Relaxed crystal structures

Hf4Bi3Te (P4mm), relaxed in r2SCAN+rVV10:
{"group": "P4mm", "cell": {"a": 3.753, "c": 14.704}, "sites": [["Te", "1a", 0, 0, 0.107], ["Hf", "1b", 0.5, 0.5, 0.1926], ["Hf", "1a", 0, 0, 0.3115], ["Bi", "1b", 0.5, 0.5, 0.4059], ["Bi", "1a", 0, 0, 0.5969], ["Hf", "1b", 0.5, 0.5, 0.6927], ["Hf", "1a", 0, 0, 0.8081], ["Bi", "1b", 0.5, 0.5, 0.9041]]}

Hf4Bi3Sb (P4mm), no spin, relaxed in r2SCAN+rVV10:
{"group": "P4mm", "cell": {"a": 3.828, "c": 13.617}, "sites": [["Sb", "1a", 0, 0, 0.107], ["Hf", "1b", 0.5, 0.5, 0.1861], ["Hf", "1a", 0, 0, 0.3229], ["Bi", "1b", 0.5, 0.5, 0.4143], ["Bi", "1a", 0, 0, 0.6142], ["Hf", "1b", 0.5, 0.5, 0.7115], ["Hf", "1a", 0, 0, 0.8408], ["Bi", "1b", 0.5, 0.5, 0.9346]]}
